Relaxed crystal structures

Na2NiInF7 (Pnma), relaxed in r2SCAN+U:
{"group": "Pnma", "cell": {"a": 10.245, "b": 7.311, "c": 7.458}, "sites": [["Na", "4a", 0, 0, 0], ["Na", "4c", 0.2305, 0.25, 0.2525], ["Ni", "4b", 0, 0, 0.5], ["In", "4c", 0.2293, 0.25, 0.7251], ["F", "4c", 0.0739, 0.25, 0.4877], ["F", "4c", 0.1391, 0.25, 0.9753], ["F", "4c", 0.3473, 0.25, 0.5023], ["F", "8d", 0.13, 0.5531, 0.3084], ["F", "8d", 0.1303, 0.5092, 0.699]]}

Na2NiF6 (P321), relaxed in r2SCAN+U:
{"group": "P321", "cell": {"a": 8.914, "c": 5.107}, "sites": [["Ni", "1a", 0, 0, 0], ["Ni", "2d", "1/3", "2/3", 0.5089], ["Na", "3e", 0.3736, 0, 0], ["Na", "3f", 0.7089, 0, 0.5], ["F", "6g", 0.1009, 0.9116, 0.8031], ["F", "6g", 0.4047, 0.5517, 0.7097], ["F", "6g", 0.2575, 0.7786, 0.3089]]}

Na3NiF6 (P21/c), relaxed in r2SCAN+U:
{"group": "P2_1/n", "cell": {"a": 5.371, "b": 5.737, "c": 7.698, "beta": 91.51}, "sites": [["Ni", "2a", 0, 0, 0], ["Na", "2d", 0, 0, 0.5], ["Na", "4e", 0.5257, 0.9341, 0.2435], ["F", "4e", 0.1179, 0.0555, 0.2197], ["F", "4e", 0.7237, 0.1722, 0.0435], ["F", "4e", 0.1782, 0.2829, 0.9208]]}

NaNiF6 (R-3), relaxed in r2SCAN+U:
{"group": "R-3", "cell": {"a": 5.046, "c": 13.305}, "sites": [["Ni", "3a", 0, 0, 0], ["Na", "3b", 0, 0, 0.5], ["F", "18f", -0.0405, 0.2641, 0.0757]]}

NaNiF4 (I4/mcm), relaxed in r2SCAN+U:
{"group": "I4/mcm", "cell": {"a": 5.202, "c": 10.305}, "sites": [["Na", "4a", 0, 0, 0.25], ["Ni", "4d", 0, 0.5, 0], ["F", "16l", 0.1769, 0.6769, 0.1182]]}

NaLiNiF6 (P321), relaxed in r2SCAN+U:
{"group": "P321", "cell": {"a": 8.488, "c": 4.969}, "sites": [["Ni", "1a", 0, 0, 0], ["Ni", "2d", "1/3", "2/3", 0.5035], ["Na", "3e", 0.3729, 0, 0], ["Li", "3f", 0.7054, 0, 0.5], ["F", "6g", 0.0979, 0.9007, 0.7918], ["F", "6g", 0.4059, 0.5428, 0.7053], ["F", "6g", 0.2407, 0.7744, 0.3033]]}

K2NiF6 (Fm-3m), relaxed in r2SCAN+U:
{"group": "Fm-3m", "cell": {"a": 8.04}, "sites": [["Ni", "4a", 0, 0, 0], ["K", "8c", 0.25, 0.25, 0.25], ["F", "24e", 0.221, 0, 0]]}

NaNiF5 (C2/c), relaxed in r2SCAN+U:
{"group": "C2/c", "cell": {"a": 8.518, "b": 6.368, "c": 6.982, "beta": 112.56}, "sites": [["Ni", "4a", 0, 0, 0], ["Na", "4e", 0, 0.5323, 0.25], ["F", "4e", 0, 0.9165, 0.25], ["F", "8f", 0.9485, 0.2652, 0.0216], ["F", "8f", 0.2162, 0.0651, 0.1182]]}

Na5Ni3F18 (C2), relaxed in r2SCAN+U:
{"group": "C2", "cell": {"a": 14.347, "b": 9.119, "c": 5.243, "beta": 92.39}, "sites": [["Ni", "2a", 0, 0, 0], ["Ni", "4c", 0.6629, -0.021, 0.4667], ["Na", "2a", 0, 0.3679, 0], ["Na", "4c", 0.8216, 0.787, 0.023], ["Na", "4c", 0.6317, 0.6191, 0.4916], ["F", "4c", 0.0268, 0.143, 0.7791], ["F", "4c", 0.883, 0.9991, 0.875], ["F", "4c", 0.0326, 0.865, 0.782], ["F", "4c", 0.7116, 0.1262, 0.6474], ["F", "4c", 0.5534, 0.0059, 0.6272], ["F", "4c", 0.6928, 0.8521, 0.7162], ["F", "4c", 0.6159, 0.8317, 0.2846], ["F", "4c", 0.77, 0.9534, 0.3274], ["F", "4c", 0.6261, 0.0986, 0.2179]]}

Na2NiF6 (P321), relaxed in HSE06:
{"group": "P321", "cell": {"a": 9.018, "c": 5.152}, "sites": [["Ni", "1a", 0, 0, 0], ["Ni", "2d", "1/3", "2/3", 0.509], ["Na", "3e", 0.3739, 0, 0], ["Na", "3f", 0.7089, 0, 0.5], ["F", "6g", 0.0983, 0.9122, 0.8057], ["F", "6g", 0.4045, 0.5542, 0.7066], ["F", "6g", 0.258, 0.7761, 0.3121]]}

Na5Ni3F18 (C2), relaxed in HSE06:
{"group": "C2", "cell": {"a": 14.513, "b": 9.287, "c": 5.32, "beta": 91.87}, "sites": [["Ni", "2a", 0, 0, 0], ["Ni", "4c", 0.6618, -0.0177, 0.4684], ["Na", "2a", 0, 0.3575, 0], ["Na", "4c", 0.8227, 0.7912, 0.0207], ["Na", "4c", 0.6339, 0.6254, 0.4885], ["F", "4c", 0.0301, 0.1395, 0.7852], ["F", "4c", 0.8869, 0.9988, 0.8666], ["F", "4c", 0.035, 0.8681, 0.7904], ["F", "4c", 0.7087, 0.1231, 0.6528], ["F", "4c", 0.5503, 0.0089, 0.6213], ["F", "4c", 0.6886, 0.8559, 0.7096], ["F", "4c", 0.6158, 0.84, 0.285], ["F", "4c", 0.7681, 0.9567, 0.3364], ["F", "4c", 0.63, 0.1032, 0.2282]]}

Na5Ni3F18 (C2), relaxed in r2SCAN+U:
{"group": "C2", "cell": {"a": 15.512, "b": 8.839, "c": 4.966, "beta": 93.99}, "sites": [["Na", "2a", 0, 0, 0], ["Na", "4c", 0.1218, 0.5315, 0.9602], ["Na", "4c", 0.1929, 0.1707, 0.4817], ["Ni", "2b", 0, 0.3312, 0.5], ["Ni", "4c", 0.1847, 0.8505, 0.9017], ["F", "4c", 0.0332, 0.4756, 0.2832], ["F", "4c", 0.0418, 0.1903, 0.2891], ["F", "4c", 0.0913, 0.7922, 0.0587], ["F", "4c", 0.1015, 0.3307, 0.6872], ["F", "4c", 0.1225, 0.9927, 0.7315], ["F", "4c", 0.161, 0.7172, 0.6432], ["F", "4c", 0.2138, 0.9765, 0.1728], ["F", "4c", 0.2214, 0.4048, 0.2599], ["F", "4c", 0.2442, 0.7071, 0.083]]}

Na5Ni3F18 (P312), relaxed in r2SCAN+U:
{"group": "P312", "cell": {"a": 5.245, "c": 13.4}, "sites": [["Ni", "2g", 0, 0, 0.1629], ["Ni", "1b", 0, 0, 0.5], ["Na", "1c", "1/3", "2/3", 0], ["Na", "2h", "1/3", "2/3", 0.3369], ["Na", "2i", "2/3", "1/3", 0.3252], ["F", "6l", 0.7334, 0.0181, 0.0892], ["F", "6l", 0.2714, 0.9848, 0.2394], ["F", "6l", 0.7225, 0.0032, 0.4246]]}
